Relaxed structures: NaCa3Ta4N8

A uniaxial stress strained NaCa3Ta4N8 along [11-20]. Positive strain is tensile. The atoms and the rest of the lattice relaxed, so that the only stress is the imposed one.

NaCa3Ta4N8 (R-3m), -1.5% uniaxial strain along [11-20], relaxed in r2SCAN (VASP):
{"group": "C2/m", "cell": {"a": 10.938, "b": 6.204, "c": 6.691, "beta": 123.18}, "sites": [["Ca", "2b", 0, 0.5, 0], ["Ca", "4e", 0.25, 0.25, 0], ["N", "4i", 0.2353, 0.5, 0.708], ["N", "4i", 0.2384, 0, 0.7147], ["N", "8j", 0.0135, 0.251, 0.2919], ["Na", "2a", 0, 0, 0], ["Ta", "2c", 0, 0, 0.5], ["Ta", "2d", 0, 0.5, 0.5], ["Ta", "4f", 0.25, 0.25, 0.5]]}

NaCa3Ta4N8 (R-3m), -1.5% uniaxial strain along [11-20], relaxed in PBEsol (VASP):
{"group": "C2/m", "cell": {"a": 10.867, "b": 6.163, "c": 6.654, "beta": 123.17}, "sites": [["Ca", "2b", 0, 0.5, 0], ["Ca", "4e", 0.25, 0.25, 0], ["N", "4i", 0.2357, 0.5, 0.7095], ["N", "4i", 0.2388, 0, 0.716], ["N", "8j", 0.0131, 0.251, 0.2905], ["Na", "2a", 0, 0, 0], ["Ta", "2c", 0, 0, 0.5], ["Ta", "2d", 0, 0.5, 0.5], ["Ta", "4f", 0.25, 0.25, 0.5]]}

NaCa3Ta4N8 (R-3m), -0.75% uniaxial strain along [11-20], relaxed in r2SCAN (VASP):
{"group": "C2/m", "cell": {"a": 10.923, "b": 6.251, "c": 6.676, "beta": 123.12}, "sites": [["Ca", "2b", 0, 0.5, 0], ["Ca", "4e", 0.25, 0.25, 0], ["N", "4i", 0.2352, 0.5, 0.7077], ["N", "4i", 0.2382, 0, 0.7145], ["N", "8j", 0.0137, 0.2511, 0.2923], ["Na", "2a", 0, 0, 0], ["Ta", "2c", 0, 0, 0.5], ["Ta", "2d", 0, 0.5, 0.5], ["Ta", "4f", 0.25, 0.25, 0.5]]}

NaCa3Ta4N8 (R-3m), -0.75% uniaxial strain along [11-20], relaxed in PBEsol (VASP):
{"group": "C2/m", "cell": {"a": 10.852, "b": 6.21, "c": 6.638, "beta": 123.11}, "sites": [["Ca", "2b", 0, 0.5, 0], ["Ca", "4e", 0.25, 0.25, 0], ["N", "4i", 0.2356, 0.5, 0.7091], ["N", "4i", 0.2386, 0, 0.7158], ["N", "8j", 0.0132, 0.2511, 0.2908], ["Na", "2a", 0, 0, 0], ["Ta", "2c", 0, 0, 0.5], ["Ta", "2d", 0, 0.5, 0.5], ["Ta", "4f", 0.25, 0.25, 0.5]]}

NaCa3Ta4N8 (R-3m), +0.75% uniaxial strain along [11-20], relaxed in r2SCAN (VASP):
{"group": "C2/m", "cell": {"a": 10.893, "b": 6.345, "c": 6.649, "beta": 123.04}, "sites": [["Ca", "2b", 0, 0.5, 0], ["Ca", "4e", 0.25, 0.25, 0], ["N", "4i", 0.2349, 0.5, 0.7071], ["N", "4i", 0.2379, 0, 0.714], ["N", "8j", 0.014, 0.2512, 0.293], ["Na", "2a", 0, 0, 0], ["Ta", "2c", 0, 0, 0.5], ["Ta", "2d", 0, 0.5, 0.5], ["Ta", "4f", 0.25, 0.25, 0.5]]}

NaCa3Ta4N8 (R-3m), +0.75% uniaxial strain along [11-20], relaxed in PBEsol (VASP):
{"group": "C2/m", "cell": {"a": 10.822, "b": 6.304, "c": 6.608, "beta": 123.0}, "sites": [["Ca", "2b", 0, 0.5, 0], ["Ca", "4e", 0.25, 0.25, 0], ["N", "4i", 0.2354, 0.5, 0.7085], ["N", "4i", 0.2384, 0, 0.7153], ["N", "8j", 0.0135, 0.2512, 0.2915], ["Na", "2a", 0, 0, 0], ["Ta", "2c", 0, 0, 0.5], ["Ta", "2d", 0, 0.5, 0.5], ["Ta", "4f", 0.25, 0.25, 0.5]]}

NaCa3Ta4N8 (R-3m), +1.5% uniaxial strain along [11-20], relaxed in r2SCAN (VASP):
{"group": "C2/m", "cell": {"a": 10.878, "b": 6.393, "c": 6.636, "beta": 123.0}, "sites": [["Ca", "2b", 0, 0.5, 0], ["Ca", "4e", 0.25, 0.25, 0], ["N", "4i", 0.2347, 0.5, 0.7068], ["N", "4i", 0.2377, 0, 0.7138], ["N", "8j", 0.0142, 0.2513, 0.2933], ["Na", "2a", 0, 0, 0], ["Ta", "2c", 0, 0, 0.5], ["Ta", "2d", 0, 0.5, 0.5], ["Ta", "4f", 0.25, 0.25, 0.5]]}

NaCa3Ta4N8 (R-3m), +1.5% uniaxial strain along [11-20], relaxed in PBEsol (VASP):
{"group": "C2/m", "cell": {"a": 10.807, "b": 6.351, "c": 6.594, "beta": 122.96}, "sites": [["Ca", "2b", 0, 0.5, 0], ["Ca", "4e", 0.25, 0.25, 0], ["N", "4i", 0.2353, 0.5, 0.7082], ["N", "4i", 0.2382, 0, 0.7151], ["N", "8j", 0.0136, 0.2513, 0.2918], ["Na", "2a", 0, 0, 0], ["Ta", "2c", 0, 0, 0.5], ["Ta", "2d", 0, 0.5, 0.5], ["Ta", "4f", 0.25, 0.25, 0.5]]}

NaCa3Ta4N8 (R-3m), +1.5% uniaxial strain along [11-20], other dimensions held, relaxed in r2SCAN (VASP):
{"group": "C2/m", "cell": {"a": 10.909, "b": 6.393, "c": 6.662, "beta": 123.08}, "sites": [["Ca", "2b", 0, 0.5, 0], ["Ca", "4e", 0.25, 0.25, 0], ["N", "4i", 0.2346, 0.5, 0.7063], ["N", "4i", 0.2377, 0, 0.7135], ["N", "8j", 0.0142, 0.2513, 0.2938], ["Na", "2a", 0, 0, 0], ["Ta", "2c", 0, 0, 0.5], ["Ta", "2d", 0, 0.5, 0.5], ["Ta", "4f", 0.25, 0.25, 0.5]]}

NaCa3Ta4N8 (R-3m), +1.5% uniaxial strain along [11-20], other dimensions held, relaxed in PBEsol (VASP):
{"group": "C2/m", "cell": {"a": 10.837, "b": 6.351, "c": 6.623, "beta": 123.06}, "sites": [["Ca", "2b", 0, 0.5, 0], ["Ca", "4e", 0.25, 0.25, 0], ["N", "4i", 0.2352, 0.5, 0.7077], ["N", "4i", 0.2382, 0, 0.7147], ["N", "8j", 0.0136, 0.2513, 0.2924], ["Na", "2a", 0, 0, 0], ["Ta", "2c", 0, 0, 0.5], ["Ta", "2d", 0, 0.5, 0.5], ["Ta", "4f", 0.25, 0.25, 0.5]]}
